Relaxed surfaces of Re23Ti3Si3 (R3m)

Miller indices refer to the conventional cell with roughly a = 13.4 Å, c = 8.2 Å. A slab's termination, or an adsorbate's site, needn't be the most stable one. Unless it was free, the lattice is the bulk crystal's, which may come from another functional.

A (11-20) slab with Re11Si15Ti3 beyond the crystal's formula (34 Re, 18 Si and 6 Ti atoms), relaxed in r2SCAN:
58
Lattice="8.1521 0 0 2.7174 7.7675 0 0 0 26.8472" pbc="T T F"
Si 3.257 3.522 7.647
Si 6.188 6.422 7.669
Si 10.436 6.569 7.728
Si 1.415 0.171 7.806
Ti 7.248 1.449 7.926
Si 4.349 1.354 8.024
Si 8.146 4.304 8.225
Si 5.777 3.565 8.552
Re 4.275 5.519 8.647
Re 8.297 6.881 8.562
Re 1.435 2.369 8.726
Re 2.977 0.116 9.913
Re 0.076 0.014 10.101
Re 5.751 1.463 10.061
Re 3.728 3.042 10.12
Ti 1.782 4.977 10.062
Re 6.75 5.31 10.218
Si 7.706 2.913 10.293
Re 4.351 5.547 11.202
Re 1.648 2.119 11.316
Re 8.377 6.975 11.251
Re 5.722 3.527 12.023
Re 4.094 1.139 12.195
Re 8.486 4.343 12.218
Ti 7.217 1.326 12.506
Re 4.36 7.706 12.535
Si 2.222 6.245 12.6
Re 3.032 3.72 12.75
Re 6.462 6.153 12.8
Re 1.028 2.269 14.047
Re 8.467 7.604 14.097
Si 4.939 2.361 14.248
Re 7.077 3.822 14.313
Ti 4.499 5.209 14.341
Re 3.052 0.459 14.629
Re 9.529 5.022 14.652
Re 3.005 7.411 14.825
Re 7.083 6.003 15.532
Re 7.068 1.663 15.646
Re 2.942 3.091 15.597
Re 1.315 1.426 16.63
Si 4.988 6.796 16.554
Re 5.511 3.898 16.747
Re 9.163 6.926 16.728
Ti 4.5 1.093 16.785
Re 3.033 5.347 16.786
Re 8.412 3.999 16.934
Re 6.87 6.253 18.121
Re 6.992 1.636 18.201
Re 2.862 2.997 18.286
Si 3.06 7.449 18.295
Si 2.712 0.42 18.622
Si 9.784 5.238 18.823
Ti 4.531 5.333 18.921
Si 6.849 4.054 19.041
Si 5.001 2.685 19.119
Si 8.905 2.538 19.178
Si 8.691 7.406 19.2

A (11-20) slab with Re18Si14Ti4 beyond the crystal's formula (41 Re, 17 Si and 7 Ti atoms), relaxed in r2SCAN:
65
Lattice="8.1521 0 0 2.7174 7.7675 0 0 0 28.1537" pbc="T T F"
Si 7.644 3.005 7.446
Si 5.633 1.697 7.521
Si 3.712 3.154 7.6
Ti 1.813 5.02 7.571
Si 6.842 5.31 7.648
Si 2.795 7.55 7.824
Si 5.693 7.641 7.764
Re 1.558 2.044 8.413
Re 4.303 5.558 8.451
Re 8.419 7.155 8.459
Re 5.704 3.598 9.389
Re 8.457 4.313 9.502
Re 4.02 1.261 9.566
Ti 7.233 1.403 9.771
Si 10.294 6.318 9.946
Re 4.317 7.709 9.931
Re 2.946 3.744 10.008
Re 6.501 6.246 10.093
Re 1.031 2.315 11.305
Re 8.433 7.66 11.362
Si 4.953 2.379 11.547
Re 7.024 3.896 11.588
Ti 4.48 5.241 11.637
Re 9.487 5.133 11.947
Re 3.009 0.444 11.999
Re 3.018 7.413 12.175
Re 7.057 1.706 12.831
Re 2.972 3.135 12.758
Re 7.024 6.067 12.816
Ti 4.52 1.13 14.077
Re 1.352 1.418 14.077
Re 5.538 3.919 14.077
Re 8.613 3.88 14.077
Re 2.967 5.355 14.077
Si 4.926 6.819 14.077
Re 9.162 7.023 14.077
Re 7.057 1.706 15.323
Re 7.024 6.067 15.338
Re 2.972 3.135 15.396
Re 3.018 7.413 15.979
Re 3.009 0.444 16.155
Re 9.487 5.133 16.207
Ti 4.48 5.241 16.517
Si 4.953 2.379 16.607
Re 7.024 3.896 16.565
Re 1.031 2.315 16.848
Re 8.433 7.66 16.792
Re 2.946 3.744 18.145
Re 6.501 6.246 18.06
Si 10.294 6.318 18.207
Re 4.317 7.709 18.222
Ti 7.233 1.403 18.383
Re 4.02 1.261 18.588
Re 8.457 4.313 18.651
Re 5.704 3.598 18.765
Re 1.558 2.044 19.741
Re 4.303 5.558 19.702
Re 8.419 7.155 19.694
Si 2.795 7.55 20.33
Si 5.693 7.641 20.39
Si 6.842 5.31 20.505
Si 5.633 1.697 20.632
Si 3.712 3.154 20.554
Ti 1.813 5.02 20.583
Si 7.644 3.005 20.707

A (11-20) slab with Re17Si9Ti3 beyond the crystal's formula (40 Re, 12 Si and 6 Ti atoms), relaxed in r2SCAN:
58
Lattice="8.1521 0 0 2.7174 7.7675 0 0 0 26.8472" pbc="T T F"
Si 6.375 6.098 7.614
Si 3.228 3.697 7.663
Si 1.732 0.096 7.768
Ti 7.294 1.3 7.816
Si 2.326 6.494 7.777
Re 4.157 1.333 7.947
Re 8.119 4.2 8.049
Re 5.755 3.436 8.193
Re 8.355 7.007 8.649
Re 1.507 2.298 8.678
Re 4.302 5.618 8.756
Re 3.104 0.023 10.027
Re 5.652 1.484 10.048
Re 0.059 0.062 10.126
Re 3.71 3.17 10.116
Ti 1.753 4.995 10.07
Re 6.771 5.309 10.144
Si 7.638 2.914 10.176
Re 1.61 2.161 11.259
Re 4.301 5.589 11.25
Re 8.379 7.007 11.286
Re 5.683 3.538 12.017
Re 4.037 1.231 12.197
Re 8.424 4.321 12.181
Ti 7.18 1.369 12.495
Re 1.584 0.004 12.572
Si 2.198 6.268 12.597
Re 2.979 3.749 12.766
Re 6.44 6.196 12.792
Re 1.005 2.312 14.056
Re 8.413 7.632 14.082
Si 4.915 2.384 14.25
Re 7.019 3.887 14.275
Ti 4.463 5.252 14.352
Re 2.99 0.437 14.666
Re 9.471 5.114 14.651
Re 2.965 7.422 14.831
Re 7.018 1.705 15.597
Re 2.945 3.123 15.561
Re 7.045 6.045 15.588
Re 1.337 1.425 16.703
Re 5.493 3.946 16.722
Si 4.92 6.798 16.671
Re 9.145 7.054 16.732
Ti 4.47 1.111 16.777
Re 8.539 3.907 16.82
Re 2.935 5.368 16.799
Re 7.019 1.735 18.091
Re 2.92 3.123 18.199
Re 6.942 6.182 18.169
Re 3.037 7.32 18.654
Re 2.684 0.317 18.798
Re 9.592 5.217 18.9
Ti 4.577 5.184 19.031
Si 5.043 2.61 19.07
Si 7.167 3.98 19.079
Si 0.94 2.215 19.233
Si 8.662 7.581 19.185

A (11-20) slab with Re8Si12Ti2 beyond the crystal's formula (31 Re, 15 Si and 5 Ti atoms), relaxed in r2SCAN:
51
Lattice="8.1521 0 0 2.7174 7.7675 0 0 0 25.6499" pbc="T T F"
Si 8.3 7.275 7.53
Si 1.79 2.101 7.594
Si 4.327 5.535 7.584
Re 4.106 1.252 8.375
Si 5.289 3.509 8.409
Si 8.538 4.638 8.5
Re 2.743 3.987 8.633
Re 4.327 7.74 8.566
Ti 7.171 1.321 8.652
Re 6.477 6.202 8.736
Si 10.403 6.464 8.712
Re 1.036 2.315 10.102
Re 8.468 7.574 10.137
Re 6.976 3.818 10.215
Si 4.931 2.246 10.443
Ti 4.492 5.226 10.432
Re 2.995 0.364 10.67
Re 9.531 5.168 10.757
Re 3.071 7.434 10.929
Re 2.971 3.105 11.524
Re 7.042 5.965 11.546
Re 7.07 1.672 11.589
Ti 4.491 1.052 12.825
Re 1.365 1.381 12.825
Re 5.547 3.884 12.825
Re 8.509 3.851 12.825
Re 2.965 5.364 12.825
Si 4.979 6.784 12.825
Re 9.145 7.031 12.825
Re 7.07 1.672 14.061
Re 2.971 3.105 14.126
Re 7.042 5.965 14.104
Re 3.071 7.434 14.721
Re 9.531 5.168 14.893
Re 2.995 0.364 14.98
Si 4.931 2.246 15.207
Ti 4.492 5.226 15.218
Re 6.976 3.818 15.435
Re 1.036 2.315 15.548
Re 8.468 7.574 15.513
Re 6.477 6.202 16.914
Si 10.403 6.464 16.938
Ti 7.171 1.321 16.998
Re 2.743 3.987 17.017
Si 8.538 4.638 17.15
Re 4.327 7.74 17.084
Si 5.289 3.509 17.241
Re 4.106 1.252 17.275
Si 1.79 2.101 18.056
Si 4.327 5.535 18.065
Si 8.3 7.275 18.12

A (11-20) slab with Re5Si9Ti beyond the crystal's formula (28 Re, 12 Si and 4 Ti atoms), relaxed in r2SCAN:
44
Lattice="8.1521 0 0 2.7174 7.7675 0 0 0 25.3029" pbc="T T F"
Si 6.772 2.753 8.006
Si 7.652 0.53 8.056
Si 2.431 3.132 8.064
Si 7.244 5.438 8.147
Ti 4.62 1.131 9.316
Re 1.534 1.244 9.334
Re 3.045 5.233 9.273
Si 5.004 6.673 9.429
Re 9.089 6.724 9.36
Re 8.589 3.809 9.5
Re 5.503 4.052 9.623
Re 7.153 1.616 10.314
Re 3.084 3.101 10.535
Re 7.057 5.952 10.672
Re 3.033 7.354 11.184
Re 3.129 0.378 11.356
Re 9.601 5.062 11.479
Si 5.063 2.336 11.773
Re 1.093 2.249 11.914
Re 7.117 3.788 11.878
Ti 4.509 5.233 11.909
Re 8.511 7.573 11.964
Re 3.076 3.689 13.339
Ti 7.227 1.349 13.394
Re 6.528 6.133 13.389
Re 4.4 7.671 13.425
Si 2.345 6.22 13.53
Re 4.166 1.179 13.824
Re 8.563 4.261 13.947
Re 5.75 3.471 14.119
Re 1.622 2.068 14.631
Re 8.518 6.985 14.768
Re 4.435 5.5 14.989
Re 0.068 0.168 15.68
Re 5.872 7.693 15.803
Re 3.655 2.84 15.943
Si 7.721 2.789 15.874
Re 5.762 1.35 16.03
Ti 1.903 5.015 15.987
Re 6.969 5.128 15.969
Si 1.809 1.554 17.156
Si 4.935 4.414 17.247
Si 7.865 7.015 17.239
Si 4.055 6.637 17.296

A (11-20) slab with Re17Si9Ti3 beyond the crystal's formula (40 Re, 12 Si and 6 Ti atoms), relaxed in r2SCAN:
58
Lattice="8.1521 0 0 2.7174 7.7675 0 0 0 26.8472" pbc="T T F"
Si 6.49 5.841 7.593
Si 10.255 6.164 7.604
Si 1.256 0.002 7.735
Re 3.091 3.815 7.656
Ti 7.191 1.291 7.801
Si 4.246 1.436 7.991
Re 8.361 4.199 8.012
Re 5.848 3.487 8.302
Re 8.265 7.082 8.627
Re 1.658 2.131 8.68
Re 4.39 5.682 8.722
Re 3.11 0.133 10.003
Re 5.715 1.569 10.061
Si 7.732 2.961 10.114
Re 3.745 3.17 10.123
Ti 9.885 4.993 10.05
Re 2.731 7.724 10.101
Re 6.779 5.357 10.152
Re 4.324 5.611 11.227
Re 1.624 2.164 11.286
Re 8.384 7.046 11.292
Re 5.68 3.593 12.05
Re 4.05 1.214 12.192
Re 8.419 4.341 12.179
Re 1.613 0.007 12.527
Ti 7.19 1.423 12.487
Si 2.199 6.287 12.603
Re 2.984 3.792 12.746
Re 6.461 6.218 12.813
Re 1.026 2.334 14.034
Re 8.419 7.676 14.101
Si 4.916 2.403 14.244
Re 7.047 3.891 14.32
Ti 4.473 5.307 14.36
Re 2.984 0.457 14.668
Re 9.485 5.098 14.655
Re 2.962 7.477 14.797
Re 7.042 1.727 15.62
Re 2.949 3.162 15.555
Re 7.058 6.047 15.561
Re 1.345 1.474 16.695
Re 5.448 3.84 16.746
Si 5.014 6.845 16.733
Re 9.18 7.054 16.724
Ti 4.45 1.109 16.797
Re 8.545 4.017 16.844
Re 2.997 5.453 16.786
Re 7.107 1.798 18.126
Re 2.83 3.198 18.221
Re 7.092 6.015 18.167
Re 3.131 7.371 18.545
Re 2.927 0.315 18.835
Si 9.681 5.32 18.856
Ti 4.474 5.174 19.046
Si 6.691 3.886 19.113
Si 4.82 2.28 19.243
Re 8.526 7.699 19.191
Si 1.055 1.958 19.254

A (11-20) slab with Re11Si11Ti3 beyond the crystal's formula (34 Re, 14 Si and 6 Ti atoms), relaxed in r2SCAN:
54
Lattice="8.1521 0 0 2.7174 7.7675 0 0 0 26.5148" pbc="T T F"
Si 2.306 6.431 7.691
Si 1.508 0.05 7.8
Ti 7.281 1.35 7.787
Si 3.971 1.202 7.883
Si 8.228 4.269 7.993
Si 5.819 3.586 8.21
Re 8.277 6.946 8.516
Re 1.571 2.319 8.59
Re 4.312 5.457 8.709
Re 5.65 1.506 9.8
Re 3.729 3.113 9.849
Ti 1.782 4.999 9.922
Re 6.852 5.267 9.939
Re 5.744 7.723 9.875
Re 0.045 0.058 9.972
Si 7.684 2.888 10.065
Re 1.646 2.163 11.133
Re 4.348 5.56 11.123
Re 8.39 7.024 11.125
Re 5.701 3.531 11.861
Re 4.092 1.249 12.028
Re 8.452 4.345 12.023
Ti 7.217 1.368 12.308
Re 1.627 0.017 12.399
Si 2.212 6.306 12.419
Re 2.988 3.791 12.564
Re 6.465 6.214 12.597
Re 1.03 2.33 13.918
Re 8.423 7.675 13.95
Si 4.93 2.422 14.096
Re 7.062 3.9 14.116
Ti 4.5 5.251 14.206
Re 3.017 0.461 14.492
Re 9.527 5.133 14.487
Re 2.984 7.415 14.653
Re 7.066 1.676 15.391
Re 2.955 3.14 15.39
Re 7.081 6.047 15.381
Re 5.48 3.942 16.543
Si 4.966 6.772 16.45
Ti 4.499 1.116 16.593
Re 1.417 1.383 16.576
Re 8.461 3.839 16.639
Re 2.933 5.39 16.715
Re 9.164 6.997 16.666
Re 7.03 1.573 17.805
Re 7.006 6.202 17.925
Re 2.842 3.062 17.998
Si 3.101 7.47 18.304
Si 2.793 0.385 18.521
Si 9.406 5.086 18.632
Si 6.943 3.933 18.714
Ti 4.563 5.234 18.728
Si 5.023 2.547 18.824
